Relaxed point defects in Ag2CuSbTe4 (I-42m)

Each is one defect in a periodic cell, named by the atoms that it adds and removes. Nearby atoms may have rearranged, and its site needn't be the most stable one. Unless it was free, the lattice is the bulk crystal's, which may come from another functional.

One interstitial H atom (Ag8Cu4HSb4Te16), relaxed in r2SCAN+rVV10 with the lattice free:
33
Lattice="-6.0841 6.0842 0 -6.0871 -0.0029 -12.9547 -24.465 -0.1282 -25.85" pbc="T T T"
Te -29.57 0.847 -36.683
Ag -30.736 3.081 -35.508
Ag -33.419 5.765 -35.508
Cu -27.487 2.93 -32.364
Te -25.819 1.418 -27.343
Te -28.998 4.597 -27.343
Sb -21.557 2.776 -25.877
Te -25.615 4.801 -24.443
Te -19.975 1.557 -21.016
Te -22.775 4.357 -21.016
Sb -24.434 5.982 -19.427
Cu -15.323 2.925 -19.13
Te -19.886 4.446 -17.963
Te -16.785 1.463 -17.677
Ag -18.385 3.089 -16.119
Ag -21.244 5.948 -16.119
Te -13.606 1.553 -14.647
Te -16.695 4.642 -14.647
Cu -12.14 0.024 -13.239
Cu -12.228 6.02 -12.941
Sb -9.087 3.077 -12.746
Te -13.751 4.497 -11.519
Te -10.904 1.26 -11.424
H -6.042 0.038 -9.793
Ag -12.237 3.001 -9.751
Ag -15.247 6.011 -9.751
Te -7.984 1.76 -8.045
Te -10.404 4.18 -8.045
Sb -6.094 -0.014 -6.667
Te -4.474 1.605 -4.978
Te -7.681 4.483 -4.879
Ag -2.912 0.155 -3.245
Ag -5.925 3.168 -3.245

One interstitial He atom (Ag16Cu8HeSb8Te32), relaxed in r2SCAN+rVV10 with the lattice free:
65
Lattice="-12.3998 -0.0015 0.0021 -0.0014 -12.3998 -0.0021 -0.0022 0.0022 12.8165" pbc="T T T"
Cu -6.204 -12.397 0.028
Cu -0.029 -12.363 0.031
Cu -12.395 -6.19 0.03
Cu -6.191 -6.202 0.046
Te -10.939 -10.907 1.571
Te -4.762 -10.946 1.573
Te -7.664 -7.637 1.578
Te -1.446 -7.631 1.573
Te -10.971 -4.742 1.581
Te -4.756 -4.729 1.578
Te -1.486 -1.454 1.571
Te -7.651 -1.422 1.581
He -10.829 -1.564 1.659
Ag -3.117 -12.391 3.216
Ag -6.195 -9.278 3.198
Ag -0.001 -9.276 3.216
Ag -9.322 -6.188 3.213
Ag -3.114 -6.198 3.198
Ag -6.204 -3.071 3.213
Ag -9.252 -12.311 3.262
Ag -0.082 -3.14 3.262
Te -1.657 -10.735 4.836
Te -7.86 -4.533 4.836
Te -10.768 -1.625 4.827
Te -7.812 -10.704 4.895
Te -10.748 -7.844 4.866
Te -4.556 -7.837 4.851
Te -1.689 -4.581 4.895
Te -4.549 -1.645 4.866
Sb -0.005 -12.387 6.44
Cu -9.304 -9.28 6.422
Cu -3.102 -9.291 6.382
Sb -6.211 -6.181 6.443
Cu -9.316 -3.076 6.363
Cu -3.113 -3.089 6.422
Sb -6.193 -12.398 6.474
Sb -12.394 -6.201 6.476
Te -10.715 -10.717 7.994
Te -4.505 -10.693 7.99
Te -7.879 -7.864 8.003
Te -1.7 -7.888 7.99
Te -10.708 -4.478 7.983
Te -4.529 -4.513 8.003
Te -7.914 -1.684 7.983
Te -1.676 -1.678 7.994
Ag -3.102 -12.393 9.612
Ag -12.399 -9.292 9.614
Ag -6.195 -9.289 9.625
Ag -9.314 -6.176 9.613
Ag -3.104 -6.198 9.625
Ag -12.389 -3.085 9.639
Ag -6.217 -3.079 9.613
Ag -9.308 -0.003 9.639
Te -7.611 -10.98 11.246
Te -1.424 -10.968 11.245
Te -11 -7.592 11.239
Te -7.592 -4.801 11.243
Te -1.412 -4.782 11.246
Te -4.801 -1.393 11.239
Te -4.779 -7.613 11.269
Te -10.983 -1.409 11.281
Sb -9.302 -9.277 12.773
Sb -3.099 -9.294 12.806
Sb -9.266 -3.127 12.779
Sb -3.116 -3.091 12.773

One interstitial F atom (Ag16Cu8FSb8Te32), relaxed in r2SCAN+rVV10 with the lattice free:
65
Lattice="-12.3725 0.0406 0.0042 0.0407 -12.3725 0.0042 -0.0044 -0.0044 12.8503" pbc="T T T"
Sb -9.248 -9.252 0.006
Cu -6.158 -6.162 0.032
Cu -0.028 -0.032 0.038
Te -4.743 -10.923 1.549
Te -10.919 -4.747 1.549
Te -10.903 -10.907 1.595
Te -7.587 -7.591 1.602
Te -1.447 -7.602 1.561
Te -4.713 -4.717 1.582
Te -7.598 -1.451 1.561
Te -1.44 -1.444 1.626
Ag -9.185 -12.327 3.174
Ag -3.067 -12.264 3.237
Ag -6.132 -9.257 3.222
Ag -12.323 -9.189 3.174
Ag -3.063 -6.153 3.243
Ag -9.253 -6.136 3.222
Ag -12.26 -3.071 3.237
Ag -6.149 -3.067 3.243
Te -7.799 -10.68 4.868
Te -1.66 -10.541 4.858
Te -10.676 -7.803 4.868
Te -4.509 -7.805 4.889
Te -7.801 -4.512 4.889
Te -1.597 -4.53 4.882
Te -10.537 -1.664 4.858
Te -4.526 -1.601 4.882
F -1.301 -1.305 4.865
Sb -0.208 -0.211 6.169
Cu -9.31 -9.314 6.427
Cu -3.078 -3.082 6.432
Sb -6.151 -12.347 6.457
Cu -3.07 -9.193 6.484
Sb -12.344 -6.155 6.457
Sb -6.206 -6.21 6.471
Cu -9.189 -3.074 6.484
Te -10.787 -10.791 7.879
Te -4.479 -10.677 8.023
Te -7.888 -7.892 8.01
Te -10.673 -4.483 8.023
Te -4.519 -4.523 7.973
Te -1.63 -7.818 8.073
Te -1.689 -1.693 8.073
Te -7.815 -1.634 8.073
Ag -9.314 -12.303 9.576
Ag -12.299 -9.317 9.576
Ag -3.048 -12.338 9.666
Ag -6.185 -9.279 9.653
Ag -9.275 -6.189 9.653
Ag -3.107 -6.145 9.658
Ag -12.334 -3.052 9.666
Ag -6.141 -3.111 9.658
Te -7.623 -10.952 11.275
Te -1.362 -10.944 11.298
Te -10.948 -7.627 11.275
Te -4.765 -7.594 11.281
Te -7.591 -4.769 11.281
Te -1.408 -4.758 11.286
Te -10.94 -1.366 11.298
Te -4.754 -1.412 11.286
Sb -3.082 -9.281 12.824
Cu 0.013 -6.219 12.833
Sb -9.277 -3.085 12.824
Sb -3.06 -3.064 12.847
Cu -6.215 0.009 12.833

One interstitial C atom (Ag16CCu8Sb8Te32), relaxed in r2SCAN+rVV10 with the lattice free:
65
Lattice="-12.421 0.1657 0.0343 0.1658 -12.4868 0.0539 -0.0347 -0.054 12.6414" pbc="T T T"
Sb -9.249 -9.194 0.108
Cu -6.045 -6.155 0.299
Sb -3.222 -2.929 0.413
Te -1.322 -7.671 1.355
Te -7.79 -1.229 1.431
Te -10.882 -4.592 1.459
Te -1.257 -1.289 1.536
Te -4.636 -10.925 1.587
Te -10.872 -10.812 1.744
Te -7.639 -7.598 1.741
C -4.324 -3.35 2.288
Te -4.868 -5.371 2.422
Ag -6.554 -3.103 2.922
Ag -2.895 -12.366 3.121
Ag -12.293 -2.912 3.101
Ag -6.135 -9.317 3.243
Ag -0.1 -9.303 3.208
Ag -9.337 -6.012 3.238
Ag -9.204 -12.361 3.291
Ag -2.653 -6.818 3.537
Te -4.075 -2.24 4.077
Te -1.295 -4.787 4.745
Te -10.66 -7.834 4.808
Te -1.73 -10.709 4.934
Te -8.085 -4.199 4.866
Te -10.673 -1.622 4.9
Te -7.698 -10.8 4.971
Te -4.374 -8.231 5.056
Sb -6.143 -6.131 6.029
Cu -2.946 -3.409 6.08
Sb 0.118 -12.478 6.207
Sb -6.091 -0.063 6.216
Cu -9.201 -9.248 6.359
Sb -12.221 -6.22 6.507
Cu -9.358 -2.919 6.638
Cu -3.019 -9.501 6.769
Te -1.788 -1.682 7.607
Te -4.508 -4.555 7.724
Te -7.757 -7.664 7.77
Te -10.67 -10.691 7.884
Te -7.771 -1.471 8.01
Te -1.608 -7.86 8.09
Te -10.744 -4.424 8.146
Te -4.62 -10.89 8.16
Ag -0.182 -3.011 9.394
Ag -3.097 -0.113 9.436
Ag -9.168 -12.281 9.525
Ag -12.266 -9.208 9.535
Ag -6.215 -9.1 9.489
Ag -6.058 -3.057 9.452
Ag -9.048 -6.05 9.591
Ag -3.122 -6.088 9.555
Te -11.048 -1.235 11.019
Te -1.237 -11.124 11.062
Te -10.822 -7.514 11.118
Te -7.553 -10.829 11.162
Te -4.776 -7.527 11.201
Te -7.292 -4.766 11.248
Te -1.497 -4.63 11.17
Te -4.741 -1.39 11.224
Sb -9.303 -3.036 12.438
Sb -3.046 -9.413 12.511
Cu 0.037 -6.172 12.46
Cu -6.12 -12.36 12.636
Cu -12.17 -12.252 12.669

One interstitial B atom (Ag16BCu8Sb8Te32), relaxed in r2SCAN+rVV10 with the lattice free:
65
Lattice="-12.3833 0.2147 -0.0003 0.2142 -12.4159 0.0365 0.0009 -0.0365 12.7509" pbc="T T T"
Sb -9.318 -2.992 0.03
Cu -6.065 -0.094 0.144
Cu -0.038 -0.064 0.152
Te -1.491 -7.622 1.41
Te -7.451 -7.556 1.527
Te -4.66 -4.723 1.528
Ag -2.029 -11.605 1.607
Te -10.788 -4.793 1.603
Te -7.654 -1.4 1.618
Te -10.735 -10.816 1.731
Te -1.273 -1.779 1.656
Te -4.775 -11.228 2.169
Ag -0.307 -9.535 2.982
Ag -2.994 -6.153 3.167
Ag -6.08 -3.022 3.171
Ag -9.166 -6.317 3.319
Ag -12.062 -3.136 3.329
Ag -9.256 0.096 3.258
Ag -6.214 -9.132 3.363
B -3.452 -12.089 3.672
Te -4.116 -1.631 4.492
Te -2.07 -10.758 4.729
Te -10.84 -7.981 4.741
Te -7.753 -4.458 4.821
Te -4.463 -7.714 4.899
Te -1.529 -4.609 4.894
Te -7.818 -10.595 5.039
Te -10.538 -1.619 4.98
Sb -11.978 -12.1 6.271
Cu -2.779 -2.855 6.289
Sb -6.259 0.037 6.292
Sb 0.108 -6.358 6.36
Sb -6.089 -6.022 6.434
Cu -3.235 -9.255 6.487
Cu -9.354 -9.138 6.473
Cu -9.118 -3.082 6.499
Te -4.388 -4.205 7.798
Te -1.564 -7.977 7.939
Te -7.797 -7.732 7.927
Te -1.43 -1.474 7.925
Te -10.641 -4.49 7.972
Te -7.833 -1.516 8.045
Te -4.527 -10.755 8.067
Te -10.437 -10.664 8.21
Ag -2.871 -5.95 9.229
Ag -2.752 -12.255 9.548
Ag -12.233 -2.852 9.484
Ag 0.107 -9.405 9.588
Ag -6.117 -9.103 9.592
Ag -9.167 -6.1 9.643
Ag -6.059 -2.936 9.586
Ag -8.872 -12.234 9.848
Te -4.61 -7.254 10.935
Te -1.211 -4.826 11.106
Te -10.83 -7.546 11.245
Te -7.548 -4.579 11.218
Te -4.596 -1.313 11.235
Te -10.931 -1.221 11.263
Te -7.111 -10.895 11.432
Te -1.323 -10.881 11.467
Sb -3.332 -9.151 12.648
Cu 0.094 -6.283 12.712
Cu -6.092 -6.113 12.676
Sb -2.972 -3.191 12.653
Sb -9.108 -9.276 12.76
